Relaxed crystal structures

MgTi2O4 (P41), relaxed in r2SCAN+U:
{"group": "P4_1", "cell": {"a": 6.06, "c": 8.532}, "sites": [["Mg", "4a", 0.2438, 0.2504, 0], ["Ti", "4a", 0.0039, 0.2559, 0.6205], ["Ti", "4a", 0.2575, 0.4988, 0.3775], ["O", "4a", 0.0132, 0.2464, 0.3895], ["O", "4a", 0.0219, 0.7403, 0.3599], ["O", "4a", 0.2493, 0.4913, 0.6182], ["O", "4a", 0.2574, 0.5199, 0.1306]]}

TiNb3O6 (P6322), relaxed in r2SCAN+U:
{"group": "P6_322", "cell": {"a": 5.048, "c": 10.516}, "sites": [["Ti", "2c", "1/3", "2/3", 0.25], ["Nb", "6g", 0.3309, 0, 0], ["O", "12i", 0.3347, 0.3464, 0.1237]]}

LiTiMoO4 (P4122), relaxed in r2SCAN+U:
{"group": "P4_122", "cell": {"a": 6.104, "c": 8.499}, "sites": [["Li", "4c", 0.2481, 0.2481, 0.375], ["Ti", "4a", 0, 0.2481, 0], ["Mo", "4b", 0.5, 0.2448, 0], ["O", "8d", 0.9808, 0.2343, 0.2323], ["O", "8d", 0.5334, 0.2316, 0.2495]]}

LiTiWO4 (P4122), relaxed in r2SCAN+U:
{"group": "P4_122", "cell": {"a": 6.102, "c": 8.456}, "sites": [["Li", "4c", 0.2463, 0.2463, 0.375], ["Ti", "4a", 0, 0.2502, 0], ["W", "4b", 0.5, 0.2489, 0], ["O", "8d", 0.978, 0.2354, 0.2338], ["O", "8d", 0.529, 0.2316, 0.2509]]}

LiTiWO4 (P4122), relaxed in r2SCANh:
{"group": "P4_122", "cell": {"a": 5.958, "c": 8.084}, "sites": [["Li", "4c", 0.2205, 0.2205, 0.375], ["Ti", "4a", 0, 0.2701, 0], ["W", "4b", 0.5, 0.293, 0], ["O", "8d", 0.956, 0.252, 0.239], ["O", "8d", 0.4872, 0.2354, 0.2544]]}

MnTiVO4 (P4122), relaxed in r2SCAN+U:
{"group": "P4_122", "cell": {"a": 6.085, "c": 8.541}, "sites": [["Mn", "4c", 0.2503, 0.2503, 0.375], ["Ti", "4a", 0, 0.2592, 0], ["V", "4b", 0.5, 0.2417, 0], ["O", "8d", 0.9821, 0.235, 0.2318], ["O", "8d", 0.5316, 0.2369, 0.2472]]}

LiAlTi2V2O8 (C2221), relaxed in r2SCAN+U:
{"group": "C222_1", "cell": {"a": 8.344, "b": 8.345, "c": 8.291}, "sites": [["Al", "4a", 0.2422, 0, 0], ["Li", "4b", 0, 0.245, 0.25], ["Ti", "8c", 0.1409, 0.1271, 0.6217], ["V", "8c", 0.3791, 0.8737, 0.6272], ["O", "8c", 0.1174, 0.1192, 0.8689], ["O", "8c", 0.3665, 0.8694, 0.8833], ["O", "8c", 0.8677, 0.1096, 0.1099], ["O", "8c", 0.1374, 0.38, 0.1225]]}

MgBeTi2V2O8 (C2221), relaxed in r2SCAN+U:
{"group": "C222_1", "cell": {"a": 8.23, "b": 8.224, "c": 8.203}, "sites": [["Be", "4a", 0.243, 0, 0], ["Mg", "4b", 0, 0.244, 0.25], ["Ti", "8c", 0.1306, 0.1367, 0.626], ["V", "8c", 0.3854, 0.8705, 0.6321], ["O", "8c", 0.1196, 0.1153, 0.873], ["O", "8c", 0.3591, 0.8756, 0.8878], ["O", "8c", 0.8638, 0.1114, 0.1112], ["O", "8c", 0.1356, 0.3829, 0.1188]]}

MgBeTi2V2O8 (C2221), relaxed in r2SCANh:
{"group": "C222_1", "cell": {"a": 8.18, "b": 8.183, "c": 8.159}, "sites": [["Be", "4a", 0.2424, 0, 0], ["Mg", "4b", 0, 0.244, 0.25], ["Ti", "8c", 0.13, 0.1372, 0.6263], ["V", "8c", 0.3867, 0.8697, 0.6332], ["O", "8c", 0.1199, 0.115, 0.8735], ["O", "8c", 0.3587, 0.876, 0.8877], ["O", "8c", 0.8629, 0.1117, 0.1111], ["O", "8c", 0.1352, 0.3836, 0.1181]]}

MgBeTi2V2O8 (Cmc21), relaxed in r2SCAN+U:
{"group": "Cmc2_1", "cell": {"a": 5.869, "b": 10.265, "c": 9.536}, "sites": [["Be", "4a", 0, -0.0013, 0.55], ["Mg", "4a", 0, 0.3451, 0.9515], ["Ti", "4a", 0, 0.1677, 0.262], ["Ti", "4a", 0, 0.3279, 0.53], ["V", "8b", 0.2404, 0.9121, 0.2647], ["O", "4a", 0, 0.0037, 0.3832], ["O", "4a", 0, 0.328, 0.1547], ["O", "4a", 0, 0.474, 0.3921], ["O", "8b", 0.7311, 0.7447, 0.3824], ["O", "4a", 0, 0.1488, 0.6229], ["O", "8b", 0.2179, 0.9232, 0.6329]]}

MgBeTi2V2O8 (P21), relaxed in r2SCAN+U:
{"group": "P2_1", "cell": {"a": 5.953, "b": 9.414, "c": 5.978, "beta": 119.81}, "sites": [["Mg", "2a", 0.1632, 0, 0.3341], ["Be", "2a", 0.4998, 0.1076, 0.0019], ["Ti", "2a", 0.3301, 0.3177, 0.1693], ["Ti", "2a", 0.3318, 0.3187, 0.6642], ["V", "2a", 0.1678, 0.8201, 0.8328], ["V", "2a", 0.1694, 0.5866, 0.3287], ["O", "2a", 0.0164, 0.4327, 0.021], ["O", "2a", 0.0163, 0.4348, 0.4884], ["O", "2a", 0.1684, 0.2058, 0.3263], ["O", "2a", 0.2115, 0.1886, 0.8656], ["O", "2a", 0.3569, 0.6927, 0.1429], ["O", "2a", 0.3604, 0.6914, 0.7096], ["O", "2a", 0.48, 0.4354, 0.4789], ["O", "2a", 0.494, 0.4385, 0.0041]]}
